Relaxed structures from a DFT study of Ag at the coherent interface of Cu(111) with two sheets of h-BN

They can include metastable forms and reference structures, such as a clean host or a free molecule. Learned potentials proposed many of the starting structures, and made any amorphous part.

A slab (AgB24Cu84N24), relaxed in r2SCAN+rVV10 with the first 36 atoms held:
133
Lattice="7.5523 4.3603 0 -7.5523 4.3603 0 0 0 31.69" pbc="T T F"
B -1.234 2.165 9.799
B 1.283 2.165 9.799
N -2.493 2.891 9.792
N 0.024 2.891 9.792
N 2.542 2.891 9.792
B -5.011 4.345 9.799
B -2.493 4.345 9.799
B 0.024 4.345 9.799
B 2.542 4.345 9.799
B 5.059 4.345 9.799
N -6.269 5.071 9.792
N -3.752 5.072 9.792
N -1.234 5.072 9.792
N 1.283 5.072 9.792
N 3.801 5.072 9.792
N 6.318 5.072 9.792
B -3.752 6.525 9.799
B -1.234 6.525 9.799
B 1.283 6.525 9.799
B 3.801 6.525 9.799
N -2.493 7.251 9.792
N 0.024 7.252 9.792
N 2.542 7.252 9.792
B 0.024 8.705 9.799
Cu -2.493 2.891 12.914
Cu 0.024 2.891 12.914
Cu 2.542 2.891 12.914
Cu -6.269 5.071 12.914
Cu -3.752 5.072 12.914
Cu -1.234 5.072 12.914
Cu 1.283 5.072 12.914
Cu 3.801 5.072 12.914
Cu 6.318 5.072 12.914
Cu -2.493 7.251 12.914
Cu 0.024 7.252 12.914
Cu 2.542 7.252 12.914
B -1.237 0.714 6.503
N -3.754 2.167 6.501
N -1.237 2.167 6.501
N 1.281 2.167 6.501
B -5.013 2.894 6.503
B -2.496 2.894 6.503
B 0.022 2.894 6.503
B 2.539 2.894 6.503
N -7.531 4.347 6.501
N -5.013 4.347 6.501
N -2.496 4.347 6.501
N 0.022 4.347 6.501
N 2.539 4.347 6.501
N 5.057 4.347 6.501
B -6.272 5.074 6.503
B -3.754 5.074 6.503
B -1.237 5.074 6.503
B 1.281 5.074 6.503
B 3.798 5.074 6.503
N -3.754 6.527 6.501
N -1.237 6.527 6.501
N 1.281 6.527 6.501
B -2.496 7.254 6.503
B 0.022 7.254 6.503
Cu -3.751 2.165 14.948
Cu -1.234 2.166 14.948
Cu 1.284 2.166 14.949
Cu -7.527 4.346 14.948
Cu -5.01 4.345 14.95
Cu -2.493 4.346 14.948
Cu 0.025 4.346 14.948
Cu 2.542 4.345 14.948
Cu 5.06 4.346 14.948
Cu -3.751 6.526 14.95
Cu -1.233 6.526 14.948
Cu 1.284 6.526 14.948
Cu -2.487 1.443 17
Cu 0.03 1.443 16.999
Cu -6.263 3.621 16.999
Cu -3.744 3.621 17
Cu -1.229 3.624 16.999
Cu 1.289 3.624 16.999
Cu 3.808 3.624 16.999
Cu -5.004 5.803 16.998
Cu -2.485 5.803 16.999
Cu 0.031 5.803 17
Cu 2.549 5.801 16.999
Cu -1.226 7.984 16.999
Cu -1.228 0.717 19.06
Cu -5.004 2.892 19.054
Cu -2.487 2.896 19.061
Cu 0.028 2.898 19.054
Cu 2.548 2.898 19.052
Cu -6.264 5.076 19.052
Cu -3.744 5.076 19.053
Cu -1.227 5.077 19.06
Cu 1.289 5.077 19.061
Cu 3.808 5.076 19.06
Cu -2.483 7.259 19.053
Cu 0.031 7.256 19.06
Cu -3.746 2.17 21.12
Cu -1.226 2.172 21.12
Cu 1.288 2.172 21.101
Cu -5.003 4.347 21.102
Cu 0.03 4.35 21.12
Cu 5.069 4.349 21.12
Cu -7.521 4.35 21.116
Cu -2.485 4.351 21.117
Cu 2.549 4.351 21.116
Cu -3.741 6.533 21.101
Cu -1.227 6.533 21.12
Cu 1.292 6.53 21.12
Cu -4.998 5.807 23.135
Cu -2.48 1.447 23.168
Cu 0.041 1.449 23.168
Cu -6.253 3.63 23.168
Cu -3.742 3.629 23.168
Cu -1.22 3.626 23.179
Cu 1.295 3.624 23.167
Cu 3.813 3.623 23.166
Cu -2.484 5.809 23.167
Cu 0.037 5.807 23.168
Cu 2.554 5.809 23.179
Cu -1.223 7.987 23.178
Cu -1.229 0.718 25.208
Cu -4.999 2.907 25.231
Cu -2.476 2.895 25.211
Cu 0.043 2.896 25.232
Cu 2.554 2.925 25.19
Cu -6.277 5.069 25.194
Cu -3.72 5.068 25.193
Cu -1.216 5.078 25.21
Cu 1.293 5.088 25.211
Cu 3.814 5.088 25.209
Cu -2.487 7.257 25.229
Cu 0.031 7.256 25.208
Ag -4.996 5.815 27.262

A slab (AgB24Cu84N24), relaxed in r2SCAN+rVV10 with the first 36 atoms held:
133
Lattice="7.5523 4.3603 0 -7.5523 4.3603 0 0 0 31.69" pbc="T T F"
B -1.234 2.165 9.799
B 1.283 2.165 9.799
N -2.493 2.891 9.792
N 0.024 2.891 9.792
N 2.542 2.891 9.792
B -5.011 4.345 9.799
B -2.493 4.345 9.799
B 0.024 4.345 9.799
B 2.542 4.345 9.799
B 5.059 4.345 9.799
N -6.269 5.071 9.792
N -3.752 5.072 9.792
N -1.234 5.072 9.792
N 1.283 5.072 9.792
N 3.801 5.072 9.792
N 6.318 5.072 9.792
B -3.752 6.525 9.799
B -1.234 6.525 9.799
B 1.283 6.525 9.799
B 3.801 6.525 9.799
N -2.493 7.251 9.792
N 0.024 7.252 9.792
N 2.542 7.252 9.792
B 0.024 8.705 9.799
Cu -2.493 2.891 12.914
Cu 0.024 2.891 12.914
Cu 2.542 2.891 12.914
Cu -6.269 5.071 12.914
Cu -3.752 5.072 12.914
Cu -1.234 5.072 12.914
Cu 1.283 5.072 12.914
Cu 3.801 5.072 12.914
Cu 6.318 5.072 12.914
Cu -2.493 7.251 12.914
Cu 0.024 7.252 12.914
Cu 2.542 7.252 12.914
Ag -0.011 2.875 3.801
B -1.22 0.714 6.509
N -3.737 2.171 6.502
N -1.222 2.17 6.516
N 1.302 2.17 6.515
B -4.995 2.898 6.502
B -2.481 2.899 6.509
B 0.04 2.898 6.497
B 2.561 2.899 6.507
N -7.512 4.351 6.503
N -4.994 4.351 6.501
N -2.478 4.351 6.503
N 0.04 4.355 6.515
N 2.558 4.351 6.502
N 5.075 4.351 6.502
B -6.253 5.075 6.508
B -3.737 5.078 6.502
B -1.221 5.08 6.508
B 1.301 5.08 6.508
B 3.817 5.078 6.502
N -3.736 6.531 6.501
N -1.219 6.532 6.501
N 1.299 6.532 6.501
B -2.477 7.258 6.502
B 0.04 7.258 6.502
Cu -1.234 2.165 14.949
Cu 1.283 2.165 14.948
Cu -5.01 4.345 14.948
Cu -2.493 4.345 14.948
Cu 0.025 4.345 14.948
Cu 2.542 4.345 14.948
Cu 5.059 4.345 14.948
Cu -3.752 6.525 14.948
Cu -1.234 6.525 14.948
Cu 1.283 6.525 14.948
Cu 3.801 6.525 14.948
Cu 0.024 8.706 14.948
Cu -2.487 1.441 16.999
Cu 0.03 1.442 16.999
Cu -6.263 3.622 16.999
Cu -3.746 3.622 16.999
Cu -1.229 3.622 16.999
Cu 1.289 3.622 16.999
Cu 3.806 3.622 16.999
Cu -5.005 5.802 16.999
Cu -2.487 5.802 16.999
Cu 0.03 5.802 16.999
Cu 2.548 5.802 16.999
Cu -1.229 7.982 16.999
Cu -1.23 0.714 19.056
Cu -5.006 2.894 19.056
Cu -2.489 2.894 19.056
Cu 0.029 2.894 19.056
Cu 2.546 2.894 19.056
Cu -6.265 5.074 19.056
Cu -3.747 5.074 19.056
Cu -1.23 5.074 19.056
Cu 1.287 5.074 19.056
Cu 3.805 5.074 19.056
Cu -2.489 7.255 19.056
Cu 0.029 7.255 19.056
Cu -3.747 2.168 21.113
Cu -1.23 2.168 21.113
Cu 1.288 2.168 21.113
Cu -7.523 4.348 21.113
Cu -5.006 4.348 21.113
Cu -2.489 4.348 21.113
Cu 0.029 4.348 21.113
Cu 2.546 4.348 21.113
Cu 5.064 4.348 21.113
Cu -3.747 6.528 21.113
Cu -1.23 6.528 21.113
Cu 1.288 6.528 21.113
Cu -2.483 1.444 23.164
Cu 0.034 1.444 23.164
Cu -6.259 3.624 23.164
Cu -3.742 3.624 23.164
Cu -1.225 3.624 23.164
Cu 1.293 3.624 23.164
Cu 3.81 3.624 23.164
Cu -5.001 5.804 23.164
Cu -2.483 5.804 23.164
Cu 0.034 5.804 23.164
Cu 2.552 5.804 23.164
Cu -1.224 7.985 23.164
Cu -1.225 0.717 25.203
Cu -5.001 2.897 25.203
Cu -2.484 2.897 25.203
Cu 0.034 2.897 25.203
Cu 2.551 2.897 25.203
Cu -6.26 5.077 25.203
Cu -3.743 5.077 25.203
Cu -1.225 5.077 25.203
Cu 1.292 5.077 25.203
Cu 3.81 5.077 25.203
Cu -2.484 7.258 25.203
Cu 0.034 7.258 25.203

A slab (AgB24Cu84N24), relaxed in r2SCAN+rVV10 with the first 36 atoms held:
133
Lattice="7.5523 4.3603 0 -7.5523 4.3603 0 0 0 31.69" pbc="T T F"
B -1.234 2.165 9.799
B 1.283 2.165 9.799
N -2.493 2.891 9.792
N 0.024 2.891 9.792
N 2.542 2.891 9.792
B -5.011 4.345 9.799
B -2.493 4.345 9.799
B 0.024 4.345 9.799
B 2.542 4.345 9.799
B 5.059 4.345 9.799
N -6.269 5.071 9.792
N -3.752 5.072 9.792
N -1.234 5.072 9.792
N 1.283 5.072 9.792
N 3.801 5.072 9.792
N 6.318 5.072 9.792
B -3.752 6.525 9.799
B -1.234 6.525 9.799
B 1.283 6.525 9.799
B 3.801 6.525 9.799
N -2.493 7.251 9.792
N 0.024 7.252 9.792
N 2.542 7.252 9.792
B 0.024 8.705 9.799
Cu -2.493 2.891 12.914
Cu 0.024 2.891 12.914
Cu 2.542 2.891 12.914
Cu -6.269 5.071 12.914
Cu -3.752 5.072 12.914
Cu -1.234 5.072 12.914
Cu 1.283 5.072 12.914
Cu 3.801 5.072 12.914
Cu 6.318 5.072 12.914
Cu -2.493 7.251 12.914
Cu 0.024 7.252 12.914
Cu 2.542 7.252 12.914
Ag -5.037 4.374 3.8
B -1.237 0.715 6.502
N -3.753 2.167 6.506
N -1.236 2.168 6.499
N 1.281 2.169 6.507
B -2.494 2.894 6.504
B 0.022 2.896 6.502
B 2.54 2.895 6.505
N -7.53 4.348 6.507
N -5.012 4.348 6.517
N -2.493 4.348 6.506
N 0.023 4.348 6.498
N 2.541 4.347 6.499
N 5.058 4.348 6.498
B -6.277 5.078 6.511
B -3.747 5.078 6.511
B -1.234 5.075 6.502
B 1.282 5.073 6.502
B 3.799 5.073 6.502
N -3.752 6.529 6.507
N -1.235 6.528 6.499
N 1.281 6.527 6.506
B 2.54 7.247 6.511
B -2.493 7.256 6.502
B 0.022 7.255 6.505
Cu -1.234 2.165 14.949
Cu 1.283 2.165 14.948
Cu -5.011 4.345 14.949
Cu -2.493 4.345 14.948
Cu 0.024 4.345 14.948
Cu 2.542 4.345 14.948
Cu 5.059 4.345 14.948
Cu -3.752 6.525 14.949
Cu -1.234 6.525 14.949
Cu 1.283 6.525 14.948
Cu 3.8 6.525 14.949
Cu 0.024 8.705 14.949
Cu -2.488 1.441 16.999
Cu 0.03 1.441 16.999
Cu -6.264 3.621 16.999
Cu -3.746 3.621 16.999
Cu -1.229 3.621 16.999
Cu 1.289 3.621 16.999
Cu 3.806 3.621 16.999
Cu -5.005 5.801 16.999
Cu -2.488 5.801 16.999
Cu 0.03 5.801 16.999
Cu 2.547 5.801 16.999
Cu -1.229 7.982 16.999
Cu -1.231 0.713 19.056
Cu -5.007 2.894 19.056
Cu -2.489 2.894 19.056
Cu 0.028 2.894 19.056
Cu 2.546 2.894 19.056
Cu -6.265 5.074 19.056
Cu -3.748 5.074 19.056
Cu -1.23 5.074 19.056
Cu 1.287 5.074 19.056
Cu 3.804 5.074 19.056
Cu -2.489 7.254 19.056
Cu 0.028 7.254 19.056
Cu -3.748 2.167 21.113
Cu -1.23 2.167 21.113
Cu 1.287 2.167 21.113
Cu -7.524 4.347 21.113
Cu -5.006 4.347 21.113
Cu -2.489 4.347 21.113
Cu 0.028 4.347 21.113
Cu 2.546 4.347 21.113
Cu 5.063 4.347 21.113
Cu -3.748 6.527 21.113
Cu -1.23 6.527 21.113
Cu 1.287 6.527 21.113
Cu -2.484 1.443 23.165
Cu 0.034 1.443 23.165
Cu -6.26 3.623 23.165
Cu -3.743 3.623 23.165
Cu -1.225 3.623 23.165
Cu 1.292 3.623 23.165
Cu 3.81 3.623 23.165
Cu -5.001 5.804 23.165
Cu -2.484 5.804 23.165
Cu 0.034 5.804 23.165
Cu 2.551 5.804 23.165
Cu -1.225 7.984 23.165
Cu -1.226 0.716 25.203
Cu -5.002 2.896 25.203
Cu -2.485 2.896 25.203
Cu 0.033 2.896 25.203
Cu 2.55 2.896 25.203
Cu -6.261 5.076 25.203
Cu -3.743 5.076 25.203
Cu -1.226 5.076 25.203
Cu 1.292 5.076 25.203
Cu 3.809 5.076 25.203
Cu -2.484 7.257 25.203
Cu 0.033 7.257 25.203

A slab (B24Cu84N24), relaxed in r2SCAN+rVV10 with the first 36 atoms held:
132
Lattice="7.5523 4.3603 0 -7.5523 4.3603 0 0 0 31.69" pbc="T T F"
B -1.234 2.165 9.799
B 1.283 2.165 9.799
N -2.493 2.891 9.792
N 0.024 2.891 9.792
N 2.542 2.891 9.792
B -5.011 4.345 9.799
B -2.493 4.345 9.799
B 0.024 4.345 9.799
B 2.542 4.345 9.799
B 5.059 4.345 9.799
N -6.269 5.071 9.792
N -3.752 5.072 9.792
N -1.234 5.072 9.792
N 1.283 5.072 9.792
N 3.801 5.072 9.792
N 6.318 5.072 9.792
B -3.752 6.525 9.799
B -1.234 6.525 9.799
B 1.283 6.525 9.799
B 3.801 6.525 9.799
N -2.493 7.251 9.792
N 0.024 7.252 9.792
N 2.542 7.252 9.792
B 0.024 8.705 9.799
Cu -2.493 2.891 12.914
Cu 0.024 2.891 12.914
Cu 2.542 2.891 12.914
Cu -6.269 5.071 12.914
Cu -3.752 5.072 12.914
Cu -1.234 5.072 12.914
Cu 1.283 5.072 12.914
Cu 3.801 5.072 12.914
Cu 6.318 5.072 12.914
Cu -2.493 7.251 12.914
Cu 0.024 7.252 12.914
Cu 2.542 7.252 12.914
N -1.247 2.164 6.506
N 1.271 2.164 6.506
B -2.506 2.891 6.509
B 0.012 2.891 6.509
B 2.529 2.891 6.509
N -5.023 4.345 6.506
N -2.506 4.345 6.507
N 0.012 4.345 6.507
N 2.529 4.345 6.507
N 5.047 4.345 6.506
B -6.282 5.071 6.509
B -3.764 5.071 6.509
B -1.247 5.071 6.509
B 1.271 5.071 6.509
B 3.788 5.071 6.509
B 6.305 5.071 6.509
N -3.764 6.525 6.506
N -1.247 6.525 6.506
N 1.271 6.525 6.506
N 3.788 6.525 6.506
B -2.506 7.251 6.509
B 0.012 7.251 6.509
B 2.529 7.251 6.509
N 0.012 8.705 6.506
Cu -1.234 2.165 14.948
Cu 1.283 2.165 14.948
Cu -5.011 4.345 14.948
Cu -2.493 4.345 14.948
Cu 0.024 4.345 14.948
Cu 2.542 4.345 14.948
Cu 5.059 4.345 14.948
Cu -3.752 6.525 14.948
Cu -1.234 6.525 14.948
Cu 1.283 6.525 14.948
Cu 3.8 6.525 14.948
Cu 0.024 8.705 14.948
Cu -2.488 1.441 16.999
Cu 0.03 1.441 16.999
Cu -6.264 3.621 16.999
Cu -3.746 3.621 16.999
Cu -1.229 3.621 16.999
Cu 1.288 3.621 16.999
Cu 3.806 3.621 16.999
Cu -5.005 5.802 16.999
Cu -2.488 5.802 16.999
Cu 0.03 5.802 16.999
Cu 2.547 5.802 16.999
Cu -1.229 7.982 16.999
Cu -1.231 0.714 19.056
Cu -5.007 2.894 19.055
Cu -2.489 2.894 19.056
Cu 0.028 2.894 19.056
Cu 2.545 2.894 19.056
Cu -6.266 5.074 19.056
Cu -3.748 5.074 19.056
Cu -1.231 5.074 19.056
Cu 1.287 5.074 19.056
Cu 3.804 5.074 19.056
Cu -2.49 7.254 19.056
Cu 0.028 7.254 19.056
Cu -3.748 2.167 21.113
Cu -1.231 2.167 21.113
Cu 1.287 2.167 21.113
Cu -7.524 4.347 21.113
Cu -5.007 4.347 21.113
Cu -2.489 4.347 21.113
Cu 0.028 4.347 21.113
Cu 2.546 4.347 21.113
Cu 5.063 4.347 21.113
Cu -3.748 6.528 21.113
Cu -1.231 6.528 21.113
Cu 1.287 6.528 21.113
Cu -2.484 1.443 23.164
Cu 0.033 1.444 23.164
Cu -6.26 3.624 23.164
Cu -3.743 3.624 23.164
Cu -1.226 3.624 23.164
Cu 1.292 3.624 23.164
Cu 3.809 3.624 23.164
Cu -5.002 5.804 23.164
Cu -2.484 5.804 23.164
Cu 0.033 5.804 23.164
Cu 2.551 5.804 23.164
Cu -1.225 7.984 23.164
Cu -1.226 0.716 25.202
Cu -5.002 2.897 25.202
Cu -2.485 2.897 25.202
Cu 0.033 2.896 25.202
Cu 2.55 2.896 25.202
Cu -6.261 5.077 25.202
Cu -3.744 5.077 25.202
Cu -1.226 5.077 25.202
Cu 1.291 5.077 25.202
Cu 3.809 5.077 25.202
Cu -2.485 7.257 25.202
Cu 0.033 7.257 25.202

A slab (AgB24Cu84N24, net moment 1 μB), relaxed in r2SCAN+rVV10 with the first 36 atoms held:
133
Lattice="7.5523 4.3603 0 -7.5523 4.3603 0 0 0 31.69" pbc="T T F"
B -1.234 2.165 9.799
B 1.283 2.165 9.799
N -2.493 2.891 9.792
N 0.024 2.891 9.792
N 2.542 2.891 9.792
B -5.011 4.345 9.799
B -2.493 4.345 9.799
B 0.024 4.345 9.799
B 2.542 4.345 9.799
B 5.059 4.345 9.799
N -6.269 5.071 9.792
N -3.752 5.072 9.792
N -1.234 5.072 9.792
N 1.283 5.072 9.792
N 3.801 5.072 9.792
N 6.318 5.072 9.792
B -3.752 6.525 9.799
B -1.234 6.525 9.799
B 1.283 6.525 9.799
B 3.801 6.525 9.799
N -2.493 7.251 9.792
N 0.024 7.252 9.792
N 2.542 7.252 9.792
B 0.024 8.705 9.799
Cu -2.493 2.891 12.914
Cu 0.024 2.891 12.914
Cu 2.542 2.891 12.914
Cu -6.269 5.071 12.914
Cu -3.752 5.072 12.914
Cu -1.234 5.072 12.914
Cu 1.283 5.072 12.914
Cu 3.801 5.072 12.914
Cu 6.318 5.072 12.914
Cu -2.493 7.251 12.914
Cu 0.024 7.252 12.914
Cu 2.542 7.252 12.914
Ag -0.032 2.867 3.784
N -1.243 2.161 6.513
N 1.279 2.161 6.512
B -2.502 2.89 6.506
B 0.018 2.889 6.501
B 2.538 2.89 6.505
N -5.017 4.342 6.5
N -2.5 4.343 6.502
N 0.018 4.345 6.512
N 2.536 4.343 6.501
N 5.053 4.342 6.501
B -6.275 5.067 6.506
B -3.759 5.07 6.501
B -1.243 5.072 6.506
B 1.279 5.072 6.505
B 3.795 5.07 6.501
B 6.311 5.066 6.506
N -3.758 6.523 6.5
N -1.241 6.523 6.501
N 1.277 6.523 6.5
N 3.794 6.523 6.501
B -2.499 7.25 6.501
B 0.018 7.249 6.501
B 2.535 7.25 6.501
N 0.018 8.703 6.502
Cu -1.234 2.165 14.948
Cu 1.283 2.165 14.948
Cu -5.01 4.345 14.948
Cu -2.493 4.345 14.948
Cu 0.025 4.345 14.948
Cu 2.542 4.345 14.948
Cu 5.06 4.345 14.948
Cu -3.752 6.525 14.948
Cu -1.234 6.525 14.948
Cu 1.283 6.525 14.948
Cu 3.801 6.525 14.948
Cu 0.025 8.706 14.948
Cu -2.487 1.442 16.999
Cu 0.031 1.442 16.999
Cu -6.263 3.622 16.999
Cu -3.746 3.622 16.999
Cu -1.228 3.622 16.999
Cu 1.289 3.622 16.999
Cu 3.807 3.622 16.999
Cu -5.004 5.802 16.999
Cu -2.487 5.802 16.999
Cu 0.031 5.802 16.999
Cu 2.548 5.802 16.999
Cu -1.228 7.982 16.999
Cu -1.23 0.714 19.056
Cu -5.006 2.894 19.056
Cu -2.488 2.894 19.056
Cu 0.029 2.894 19.056
Cu 2.547 2.894 19.056
Cu -6.264 5.074 19.056
Cu -3.747 5.074 19.056
Cu -1.229 5.074 19.056
Cu 1.288 5.074 19.056
Cu 3.805 5.074 19.056
Cu -2.488 7.255 19.056
Cu 0.029 7.255 19.056
Cu -3.747 2.168 21.113
Cu -1.229 2.168 21.113
Cu 1.288 2.168 21.113
Cu -7.523 4.348 21.113
Cu -5.005 4.348 21.113
Cu -2.488 4.348 21.113
Cu 0.03 4.348 21.113
Cu 2.547 4.348 21.113
Cu 5.065 4.348 21.113
Cu -3.747 6.528 21.113
Cu -1.229 6.528 21.113
Cu 1.288 6.528 21.113
Cu -2.482 1.444 23.164
Cu 0.035 1.444 23.164
Cu -6.259 3.624 23.164
Cu -3.741 3.624 23.164
Cu -1.224 3.624 23.164
Cu 1.294 3.625 23.164
Cu 3.811 3.624 23.164
Cu -5 5.805 23.164
Cu -2.482 5.805 23.164
Cu 0.035 5.805 23.164
Cu 2.552 5.805 23.164
Cu -1.224 7.985 23.164
Cu -1.224 0.717 25.202
Cu -5.001 2.897 25.202
Cu -2.483 2.897 25.202
Cu 0.034 2.897 25.202
Cu 2.552 2.897 25.202
Cu -6.259 5.078 25.202
Cu -3.742 5.078 25.202
Cu -1.224 5.078 25.202
Cu 1.293 5.078 25.202
Cu 3.811 5.077 25.202
Cu -2.483 7.258 25.202
Cu 0.034 7.258 25.202
